Relaxed crystal structures

CdS2O6F2 (P-3), relaxed in r2SCAN+D4:
{"group": "P-3", "cell": {"a": 5.168, "c": 6.908}, "sites": [["Cd", "1a", 0, 0, 0], ["S", "2d", "1/3", "2/3", 0.2412], ["O", "6g", 0.07, 0.3864, 0.1918], ["F", "2d", "1/3", "2/3", 0.4667]]}

Cd(OH)F (R3m), relaxed in r2SCAN+D4:
{"group": "R3m", "cell": {"a": 3.501, "c": 14.375}, "sites": [["Cd", "3a", 0, 0, 0], ["O", "3a", 0, 0, 0.3978], ["H", "3a", 0, 0, 0.4658], ["F", "3a", 0, 0, 0.5835]]}

CdF2·2H2O (I-4m2), relaxed in r2SCAN+D4:
{"group": "I-4m2", "cell": {"a": 4.463, "c": 8.278}, "sites": [["Cd", "2a", 0, 0, 0], ["F", "4f", 0, 0.5, -0.0515], ["O", "4e", 0, 0, 0.2687], ["H", "8i", 0.1783, 0, 0.3369]]}

Cd(NH3)F2·H2O (Cm), relaxed in r2SCAN+D4:
{"group": "Im", "cell": {"a": 4.386, "b": 4.743, "c": 8.228, "beta": 91.31}, "sites": [["Cd", "2a", 0, 0, 0], ["F", "2a", 0.507, 0, 0.0457], ["F", "2a", 0.5289, 0, 0.4675], ["O", "2a", 0.0241, 0, 0.2773], ["H", "2a", 0.2097, 0, 0.3465], ["H", "2a", 0.8479, 0, 0.3488], ["N", "2a", 0.0763, 0, 0.7346], ["H", "2a", 0.3063, 0, 0.7234], ["H", "4b", 1.0003, 0.1737, 0.6731]]}

CdF2·2H2O (C2221), relaxed in r2SCAN+D4:
{"group": "C222_1", "cell": {"a": 6.293, "b": 8.273, "c": 6.291}, "sites": [["Cd", "4a", 0.2469, 0, 0], ["O", "8c", 0.2183, 0.2315, 0.4664], ["H", "8c", 0.1536, 0.1678, 0.58], ["H", "8c", 0.1687, 0.3333, 0.9025], ["F", "4b", 0, 0.5522, 0.25], ["F", "4b", 0, 0.9415, 0.25]]}

Cd(NH3)F2 (R3m), relaxed in r2SCAN+D4:
{"group": "R3m", "cell": {"a": 3.791, "c": 16.331}, "sites": [["Cd", "3a", 0, 0, 0], ["F", "3a", 0, 0, 0.3601], ["F", "3a", 0, 0, 0.5962], ["N", "3a", 0, 0, 0.1429], ["H", "9b", 0.1413, -0.1413, 0.1684]]}

Cd(NH3)F2 (Cm), relaxed in r2SCAN+D4:
{"group": "Cm", "cell": {"a": 7.569, "b": 3.423, "c": 5.776, "beta": 110.55}, "sites": [["Cd", "2a", 0, 0, 0], ["F", "2a", 0.3139, 0, 0.0492], ["F", "2a", 0.5051, 0, 0.7433], ["N", "2a", 0.1178, 0, 0.4173], ["H", "2a", 0.2613, 0, 0.4963], ["H", "4b", 0.0729, 0.2301, 0.4933]]}

Cd(NH3)2F2 (C2), relaxed in r2SCAN+D4:
{"group": "C2", "cell": {"a": 6.749, "b": 6.644, "c": 5.112, "beta": 129.07}, "sites": [["Cd", "2a", 0, 0, 0], ["F", "4c", 0.2508, 0.2535, 0.0058], ["N", "4c", 0.2626, 0.0099, 0.5601], ["H", "4c", 0.224, 0.1266, 0.652], ["H", "4c", 0.4511, 0.0261, 0.6747], ["H", "4c", 0.2516, 0.887, 0.6709]]}

Cd(NH3)2F2 (C2/m), relaxed in r2SCAN+D4:
{"group": "C2/m", "cell": {"a": 9.11, "b": 4.685, "c": 4.791, "beta": 119.42}, "sites": [["Cd", "2a", 0, 0, 0], ["N", "4i", 0.2801, 0, 0.254], ["H", "4i", 0.3271, 0, 0.099], ["H", "8j", 0.1641, 0.3263, 0.6054], ["F", "2b", 0, 0.5, 0], ["F", "2c", 0, 0, 0.5]]}

Cd(NH3)2F2 (C2/m), relaxed in r2SCAN+D4:
{"group": "C2/m", "cell": {"a": 7.783, "b": 7.063, "c": 3.513, "beta": 99.29}, "sites": [["Cd", "2a", 0, 0, 0], ["N", "4i", 0.2931, 0, 0.0716], ["H", "4i", 0.3282, 0, 0.8062], ["H", "8j", 0.1483, 0.3841, 0.7875], ["F", "4h", 0, 0.2136, 0.5]]}

Cd(NH3)2F2 (C2/m), relaxed in r2SCAN+D4:
{"group": "C2/m", "cell": {"a": 10.831, "b": 3.63, "c": 4.943, "beta": 93.36}, "sites": [["Cd", "2a", 0, 0, 0], ["N", "4i", 0.1373, 0, 0.6799], ["H", "4i", 0.2281, 0, 0.7501], ["H", "8j", 0.1246, 0.2207, 0.5537], ["F", "4i", 0.4013, 0, 0.779]]}
